Relaxed structures from a DFT study of the etch step (*Si)Ge(OH)3 + HCl(g) → *SiH + GeCl(OH)3(g) (HCl breaking the last Ge-Si back bond) on Si(111), with one H on each top Si atom

They can include metastable forms, forms that only their symmetry keeps from distorting, and reference structures, such as a clean host or a free molecule. Many lattices were held, and may come from another functional. Learned potentials proposed many of the starting structures, and made any amorphous part.

A slab (1 Ge, 20 H, 3 O and 54 Si atoms), relaxed in r2SCAN+rVV10 with the first 27 atoms held:
78
Lattice="11.531 0 0 -5.7655 9.9861 0 0 0 25" pbc="T T F"
H 1.922 1.11 6
H 5.765 1.11 6
H 9.609 1.11 6
H 0 4.438 6
H 3.844 4.438 6
H 7.687 4.438 6
H -1.922 7.767 6
H 1.922 7.767 6
H 5.766 7.767 6
Si 1.922 1.11 7.496
Si 5.765 1.11 7.496
Si 9.609 1.11 7.496
Si 0 4.438 7.496
Si 3.844 4.438 7.496
Si 7.687 4.438 7.496
Si -1.922 7.767 7.496
Si 1.922 7.767 7.496
Si 5.766 7.767 7.496
Si 0 0 8.28
Si 3.844 0 8.28
Si 7.687 0 8.28
Si -1.922 3.329 8.28
Si 1.922 3.329 8.28
Si 5.766 3.329 8.28
Si -3.844 6.657 8.28
Si 0 6.657 8.28
Si 3.844 6.657 8.28
Si 11.529 0 10.628
Si -1.919 3.326 10.629
Si 1.92 3.329 10.63
Si 5.765 3.325 10.629
Si -3.841 6.657 10.624
Si 0 6.66 10.626
Si 3.841 6.658 10.63
Si -1.923 9.984 10.625
Si 1.923 9.983 10.628
Si 0.001 2.217 11.422
Si 3.841 2.214 11.413
Si 7.689 2.216 11.412
Si -1.92 5.547 11.408
Si 1.918 5.549 11.417
Si 5.769 5.548 11.403
Si -3.845 8.875 11.408
Si -0.001 8.878 11.412
Si 3.845 8.875 11.42
Si 0.003 2.216 13.775
Si 3.839 2.2 13.764
Si 7.687 2.207 13.762
Si -1.911 5.55 13.756
Si 1.908 5.558 13.769
Si 5.774 5.556 13.751
Si -3.843 8.877 13.754
Si -0.001 8.874 13.76
Si 3.839 8.874 13.773
Si 1.918 1.099 14.542
Si 5.765 1.104 14.531
Si 9.612 1.107 14.532
Si -0.001 4.433 14.541
Si 3.846 4.436 14.469
Si 7.696 4.433 14.498
Si -1.924 7.767 14.521
Si 1.917 7.773 14.544
Si 5.769 7.77 14.526
H 1.925 1.072 16.032
H 5.765 1.108 16.025
H 9.603 1.113 16.027
H 7.71 4.445 16
H -0.017 4.451 16.033
H -1.927 7.763 16.016
H 1.898 7.781 16.035
H 5.787 7.758 16.021
Ge 3.87 4.457 16.842
H 6.141 3.974 17.064
O 2.556 3.405 17.404
O 5.368 3.908 17.638
O 3.53 6.058 17.556
H 4.293 6.349 18.069
H 2.264 3.665 18.286

A slab (1 Ge, 20 H, 3 O and 54 Si atoms), relaxed in r2SCAN+rVV10 with the first 27 atoms held:
78
Lattice="11.531 0 0 -5.7655 9.9861 0 0 0 27.5" pbc="T T F"
H 1.922 1.11 6
H 5.765 1.11 6
H 9.609 1.11 6
H 0 4.438 6
H 3.844 4.438 6
H 7.687 4.438 6
H -1.922 7.767 6
H 1.922 7.767 6
H 5.766 7.767 6
Si 1.922 1.11 7.496
Si 5.765 1.11 7.496
Si 9.609 1.11 7.496
Si 0 4.438 7.496
Si 3.844 4.438 7.496
Si 7.687 4.438 7.496
Si -1.922 7.767 7.496
Si 1.922 7.767 7.496
Si 5.766 7.767 7.496
Si 0 0 8.28
Si 3.844 0 8.28
Si 7.687 0 8.28
Si -1.922 3.329 8.28
Si 1.922 3.329 8.28
Si 5.766 3.329 8.28
Si -3.844 6.657 8.28
Si 0 6.657 8.28
Si 3.844 6.657 8.28
Si -0.001 0 10.629
Si 7.69 0.002 10.63
Si -1.921 3.328 10.628
Si 1.922 3.328 10.629
Si 5.769 3.33 10.629
Si -3.841 6.658 10.626
Si -0.001 6.659 10.623
Si 3.846 6.658 10.63
Si -1.922 9.984 10.624
Si 0.001 2.22 11.415
Si 3.846 2.216 11.407
Si 7.689 2.219 11.423
Si -1.92 5.547 11.408
Si 5.771 5.548 11.416
Si 1.92 5.55 11.408
Si -3.844 8.877 11.413
Si 0.002 8.878 11.406
Si 3.845 8.877 11.419
Si -0.003 2.221 13.767
Si 3.853 2.204 13.759
Si 7.689 2.22 13.776
Si -1.922 5.547 13.754
Si 1.909 5.553 13.758
Si 5.787 5.553 13.768
Si -3.844 8.868 13.765
Si 0.001 8.879 13.752
Si 3.847 8.871 13.773
Si 1.922 1.106 14.515
Si 5.773 1.101 14.539
Si 9.611 1.105 14.53
Si -0.005 4.439 14.53
Si 3.845 4.439 14.465
Si 7.7 4.438 14.542
Si -1.915 7.765 14.52
Si 1.918 7.77 14.527
Si 5.767 7.767 14.543
H 1.929 1.097 16.016
H 5.759 1.078 16.03
H 9.614 1.105 16.025
H -0.009 4.449 16.024
H 7.731 4.456 16.033
H -1.91 7.763 16.015
H 1.896 7.77 16.02
H 5.779 7.768 16.036
Ge 3.843 4.431 16.837
H 2.248 2.786 17.275
O 5.362 3.648 17.338
O 2.439 3.663 17.626
O 3.827 6.032 17.608
H 2.968 6.19 18.018
H 5.539 3.799 18.274

A slab (1 Cl, 1 Ge, 21 H, 3 O and 54 Si atoms), relaxed in r2SCAN+rVV10 with the first 27 atoms held:
80
Lattice="11.531 0 0 -5.7655 9.9861 0 0 0 27.5" pbc="T T F"
H 1.922 1.11 6
H 5.765 1.11 6
H 9.609 1.11 6
H 0 4.438 6
H 3.844 4.438 6
H 7.687 4.438 6
H -1.922 7.767 6
H 1.922 7.767 6
H 5.766 7.767 6
Si 1.922 1.11 7.496
Si 5.765 1.11 7.496
Si 9.609 1.11 7.496
Si 0 4.438 7.496
Si 3.844 4.438 7.496
Si 7.687 4.438 7.496
Si -1.922 7.767 7.496
Si 1.922 7.767 7.496
Si 5.766 7.767 7.496
Si 0 0 8.28
Si 3.844 0 8.28
Si 7.687 0 8.28
Si -1.922 3.329 8.28
Si 1.922 3.329 8.28
Si 5.766 3.329 8.28
Si -3.844 6.657 8.28
Si 0 6.657 8.28
Si 3.844 6.657 8.28
Si 0 0 10.628
Si -1.921 3.327 10.628
Si 1.921 3.328 10.63
Si 5.767 3.328 10.63
Si -3.841 6.658 10.626
Si 0 6.658 10.625
Si 3.845 6.657 10.63
Si -1.922 9.984 10.626
Si 1.922 9.985 10.627
Si 0.001 2.218 11.419
Si 3.844 2.216 11.412
Si 7.689 2.216 11.415
Si -1.92 5.546 11.409
Si 1.921 5.548 11.412
Si 5.77 5.548 11.414
Si -3.844 8.876 11.411
Si 0 8.876 11.41
Si 3.844 8.876 11.415
Si 0.003 2.216 13.772
Si 3.844 2.194 13.765
Si 7.69 2.215 13.765
Si -1.918 5.547 13.755
Si 1.907 5.558 13.765
Si 5.791 5.556 13.769
Si -3.841 8.873 13.759
Si -0.002 8.872 13.758
Si 3.842 8.874 13.765
Si 1.918 1.099 14.538
Si 5.774 1.1 14.53
Si 9.611 1.106 14.528
Si -0.004 4.434 14.533
Si 3.848 4.435 14.455
Si 7.705 4.429 14.531
Si -1.922 7.762 14.525
Si 1.92 7.774 14.536
Si 5.766 7.775 14.532
H 1.927 1.085 16.03
H 5.768 1.084 16.024
H 9.608 1.105 16.022
H -0.015 4.45 16.026
H 7.731 4.431 16.021
H -1.921 7.762 16.02
H 1.907 7.777 16.028
H 5.774 7.783 16.024
Ge 3.815 4.464 16.827
O 2.508 3.48 17.516
O 5.354 3.734 17.488
O 3.643 6.047 17.607
H 4.497 6.396 17.907
H 6.284 4.909 18.082
H 5.143 3.076 18.164
H 2.068 3.972 18.22
Cl 6.876 6.043 18.491

A slab (1 Cl, 1 Ge, 21 H, 3 O and 54 Si atoms), relaxed in r2SCAN+rVV10 with the first 27 atoms held:
80
Lattice="11.531 0 0 -5.7655 9.9861 0 0 0 27.5" pbc="T T F"
H 1.922 1.11 6
H 5.765 1.11 6
H 9.609 1.11 6
H 0 4.438 6
H 3.844 4.438 6
H 7.687 4.438 6
H -1.922 7.767 6
H 1.922 7.767 6
H 5.766 7.767 6
Si 1.922 1.11 7.496
Si 5.765 1.11 7.496
Si 9.609 1.11 7.496
Si 0 4.438 7.496
Si 3.844 4.438 7.496
Si 7.687 4.438 7.496
Si -1.922 7.767 7.496
Si 1.922 7.767 7.496
Si 5.766 7.767 7.496
Si 0 0 8.28
Si 3.844 0 8.28
Si 7.687 0 8.28
Si -1.922 3.329 8.28
Si 1.922 3.329 8.28
Si 5.766 3.329 8.28
Si -3.844 6.657 8.28
Si 0 6.657 8.28
Si 3.844 6.657 8.28
Si 0 0.003 10.627
Si 3.844 0.002 10.629
Si 7.687 0.002 10.628
Si -1.922 3.329 10.629
Si 1.921 3.329 10.629
Si 5.765 3.329 10.629
Si -3.841 6.658 10.625
Si -0.002 6.659 10.628
Si 3.843 6.659 10.627
Si 0.001 2.22 11.419
Si 3.843 2.22 11.419
Si 7.688 2.22 11.416
Si -1.922 5.548 11.414
Si 1.921 5.549 11.41
Si 5.769 5.55 11.405
Si -3.844 8.876 11.41
Si 0 8.878 11.415
Si 3.845 8.879 11.41
Si -0.001 2.223 13.773
Si 3.843 2.216 13.773
Si 7.687 2.221 13.768
Si -1.922 5.547 13.763
Si 1.915 5.549 13.759
Si 5.772 5.552 13.75
Si -3.843 8.874 13.759
Si -0.004 8.88 13.766
Si 3.845 8.88 13.759
Si 1.919 1.104 14.525
Si 5.768 1.11 14.533
Si 9.609 1.11 14.528
Si -0.002 4.442 14.536
Si 3.848 4.446 14.497
Si 7.687 4.441 14.527
Si -1.923 7.765 14.525
Si 1.924 7.77 14.515
Si 5.764 7.767 14.52
H 1.922 1.068 16.019
H 5.766 1.109 16.029
H 9.606 1.103 16.023
H 7.677 4.446 16.022
H -0.007 4.456 16.028
H 3.874 4.469 15.99
H -1.927 7.77 16.021
H 1.931 7.77 16.013
H 5.759 7.759 16.016
H 2.911 6.025 17.211
O 1.967 3.261 17.796
H 2.128 2.333 18.008
O 2.727 5.962 18.157
Cl 5.024 3.74 18.667
Ge 2.961 4.339 18.757
O 2.438 4.284 20.424
H 3.144 4.53 21.032

A slab (1 Cl, 1 Ge, 21 H, 3 O and 54 Si atoms), relaxed in r2SCAN+rVV10 with the first 27 atoms held:
80
Lattice="11.531 0 0 -5.7655 9.9861 0 0 0 27.5" pbc="T T F"
H 1.922 1.11 6
H 5.765 1.11 6
H 9.609 1.11 6
H 0 4.438 6
H 3.844 4.438 6
H 7.687 4.438 6
H -1.922 7.767 6
H 1.922 7.767 6
H 5.766 7.767 6
Si 1.922 1.11 7.496
Si 5.765 1.11 7.496
Si 9.609 1.11 7.496
Si 0 4.438 7.496
Si 3.844 4.438 7.496
Si 7.687 4.438 7.496
Si -1.922 7.767 7.496
Si 1.922 7.767 7.496
Si 5.766 7.767 7.496
Si 0 0 8.28
Si 3.844 0 8.28
Si 7.687 0 8.28
Si -1.922 3.329 8.28
Si 1.922 3.329 8.28
Si 5.766 3.329 8.28
Si -3.844 6.657 8.28
Si 0 6.657 8.28
Si 3.844 6.657 8.28
Si 1.922 3.325 10.629
Si 5.767 3.329 10.631
Si 9.607 3.326 10.629
Si -3.844 6.657 10.628
Si -0.004 6.658 10.625
Si 3.845 6.657 10.63
Si -1.921 9.983 10.625
Si 1.921 9.985 10.627
Si 5.765 9.983 10.627
Si 0 2.216 11.413
Si 3.846 2.214 11.411
Si 7.687 2.216 11.417
Si -1.923 5.545 11.412
Si 1.919 5.548 11.404
Si 5.768 5.548 11.421
Si -3.842 8.875 11.412
Si 0.001 8.875 11.411
Si 3.843 8.876 11.415
Si 0.001 2.207 13.763
Si 3.849 2.195 13.762
Si 7.685 2.211 13.767
Si -1.933 5.549 13.762
Si 1.91 5.557 13.754
Si 5.784 5.558 13.778
Si -3.842 8.872 13.76
Si -0.004 8.873 13.758
Si 3.845 8.873 13.766
Si 1.922 1.101 14.532
Si 5.772 1.097 14.543
Si 9.608 1.105 14.528
Si -0.008 4.432 14.505
Si 3.841 4.434 14.461
Si 7.693 4.423 14.54
Si -1.922 7.765 14.53
Si 1.919 7.771 14.529
Si 5.768 7.779 14.539
H 1.925 1.104 16.026
H 5.767 1.08 16.033
H 9.613 1.106 16.023
H -0.014 4.441 16.007
H 7.715 4.422 16.031
H -1.921 7.765 16.024
H 1.906 7.763 16.023
H 5.78 7.807 16.027
Ge 3.833 4.381 16.837
H 1.579 3.894 17.098
O 5.135 3.408 17.522
O 4.06 6.065 17.511
O 2.372 3.778 17.636
H 5.842 3.965 17.884
H 5.56 6.25 18.027
H 3.449 6.204 18.246
Cl 6.851 6.181 18.4

A slab (1 Cl, 1 Ge, 21 H, 3 O and 54 Si atoms), relaxed in r2SCAN+rVV10 with the first 27 atoms held:
80
Lattice="11.531 0 0 -5.7655 9.9861 0 0 0 27.5" pbc="T T F"
H 1.922 1.11 6
H 5.765 1.11 6
H 9.609 1.11 6
H 0 4.438 6
H 3.844 4.438 6
H 7.687 4.438 6
H -1.922 7.767 6
H 1.922 7.767 6
H 5.766 7.767 6
Si 1.922 1.11 7.496
Si 5.765 1.11 7.496
Si 9.609 1.11 7.496
Si 0 4.438 7.496
Si 3.844 4.438 7.496
Si 7.687 4.438 7.496
Si -1.922 7.767 7.496
Si 1.922 7.767 7.496
Si 5.766 7.767 7.496
Si 0 0 8.28
Si 3.844 0 8.28
Si 7.687 0 8.28
Si -1.922 3.329 8.28
Si 1.922 3.329 8.28
Si 5.766 3.329 8.28
Si -3.844 6.657 8.28
Si 0 6.657 8.28
Si 3.844 6.657 8.28
Si -1.921 3.33 10.627
Si 1.922 3.331 10.63
Si 5.766 3.328 10.63
Si -3.84 6.655 10.629
Si 0.001 6.657 10.628
Si 3.846 6.655 10.63
Si -5.764 9.984 10.627
Si -1.925 9.982 10.627
Si 1.923 9.985 10.622
Si 0.001 2.217 11.408
Si 3.843 2.215 11.409
Si 7.69 2.216 11.406
Si -1.918 5.547 11.419
Si 1.923 5.55 11.42
Si 5.77 5.547 11.42
Si -3.844 8.872 11.421
Si 0.001 8.878 11.403
Si 3.844 8.876 11.406
Si -0.001 8.876 13.747
Si -0.004 2.223 13.757
Si 3.849 2.203 13.762
Si 7.693 2.217 13.752
Si -1.915 5.55 13.771
Si 1.912 5.564 13.776
Si 5.792 5.554 13.776
Si -3.843 8.86 13.776
Si 3.841 8.875 13.751
Si 1.914 1.102 14.509
Si 5.778 1.104 14.522
Si 9.611 1.105 14.517
Si 0.003 4.434 14.537
Si 3.85 4.439 14.472
Si 7.708 4.425 14.534
Si -1.909 7.769 14.536
Si 1.919 7.785 14.533
Si 5.752 7.773 14.539
H 1.893 1.095 16.009
H 5.776 1.107 16.017
H 9.611 1.105 16.012
H 0.009 4.42 16.031
H 7.729 4.39 16.023
H -1.876 7.786 16.026
H 1.907 7.815 16.022
H 5.719 7.783 16.029
Ge 3.854 4.39 16.856
H 2.833 2.314 17.22
O 2.78 5.675 17.436
O 3.501 2.847 17.667
O 5.443 4.695 17.651
H 6.62 5.877 17.859
H 5.747 3.881 18.073
Cl 7.632 6.702 18.067
H 2.757 5.713 18.4

A slab (1 Cl, 1 Ge, 21 H, 3 O and 54 Si atoms), relaxed in r2SCAN+rVV10 with the first 27 atoms held:
80
Lattice="11.531 0 0 -5.7655 9.9861 0 0 0 27.5" pbc="T T F"
H 1.922 1.11 6
H 5.765 1.11 6
H 9.609 1.11 6
H 0 4.438 6
H 3.844 4.438 6
H 7.687 4.438 6
H -1.922 7.767 6
H 1.922 7.767 6
H 5.766 7.767 6
Si 1.922 1.11 7.496
Si 5.765 1.11 7.496
Si 9.609 1.11 7.496
Si 0 4.438 7.496
Si 3.844 4.438 7.496
Si 7.687 4.438 7.496
Si -1.922 7.767 7.496
Si 1.922 7.767 7.496
Si 5.766 7.767 7.496
Si 0 0 8.28
Si 3.844 0 8.28
Si 7.687 0 8.28
Si -1.922 3.329 8.28
Si 1.922 3.329 8.28
Si 5.766 3.329 8.28
Si -3.844 6.657 8.28
Si 0 6.657 8.28
Si 3.844 6.657 8.28
Si 0 0.001 10.628
Si -1.918 3.329 10.628
Si 1.92 3.329 10.63
Si 5.766 3.329 10.629
Si -3.841 6.658 10.625
Si 0 6.66 10.627
Si 3.845 6.658 10.63
Si -1.922 9.983 10.626
Si 1.923 9.983 10.627
Si 0.002 2.218 11.422
Si 3.844 2.215 11.408
Si 7.69 2.216 11.405
Si -1.92 5.548 11.409
Si 1.921 5.549 11.415
Si 5.77 5.549 11.413
Si -3.844 8.876 11.411
Si 0.001 8.878 11.416
Si 3.845 8.876 11.416
Si 0.004 2.219 13.775
Si 3.837 2.198 13.76
Si 7.697 2.216 13.751
Si -1.913 5.548 13.755
Si 1.907 5.555 13.768
Si 5.789 5.556 13.766
Si -3.842 8.873 13.758
Si 0 8.867 13.768
Si 3.845 8.872 13.767
Si 1.918 1.097 14.541
Si 5.775 1.108 14.51
Si 9.613 1.105 14.526
Si -0.004 4.435 14.542
Si 3.851 4.436 14.46
Si 7.706 4.429 14.519
Si -1.925 7.763 14.529
Si 1.926 7.77 14.542
Si 5.769 7.773 14.535
H 1.932 1.078 16.032
H 5.775 1.118 16.012
H 9.598 1.111 16.021
H 7.724 4.41 16.01
H -0.024 4.455 16.032
H -1.926 7.761 16.023
H 1.917 7.771 16.034
H 5.777 7.781 16.027
Ge 3.824 4.448 16.834
H 5.627 2.927 17.183
O 2.397 3.542 17.364
O 5.299 3.726 17.617
O 3.734 6.01 17.652
H 4.609 6.328 17.925
H 6.359 4.868 18.102
H 2.183 3.74 18.285
Cl 6.987 5.993 18.453

A free molecule (1 Cl, 1 Ge, 3 H and 3 O atoms), relaxed in r2SCAN+rVV10:
8
pbc="F F F"
Ge 0.039 -0.001 0.02
O -1.308 0.088 1.13
H -1.162 0.731 1.833
O 0.096 1.467 -0.926
H 0.879 1.508 -1.486
O -0.217 -1.347 -1.065
H -0.206 -2.195 -0.608
Cl 1.878 -0.25 1.101

A free molecule (1 Cl, 1 Ge, 3 H and 3 O atoms), relaxed in r2SCAN+rVV10:
8
pbc="F F F"
Ge 0.027 -0.062 0.06
O 0.227 1.365 1.051
H 0.118 1.164 1.987
O 1.602 -0.702 -0.338
H 1.565 -1.268 -1.117
O -0.747 0.334 -1.46
H -1.648 0.654 -1.342
Cl -1.143 -1.484 1.161
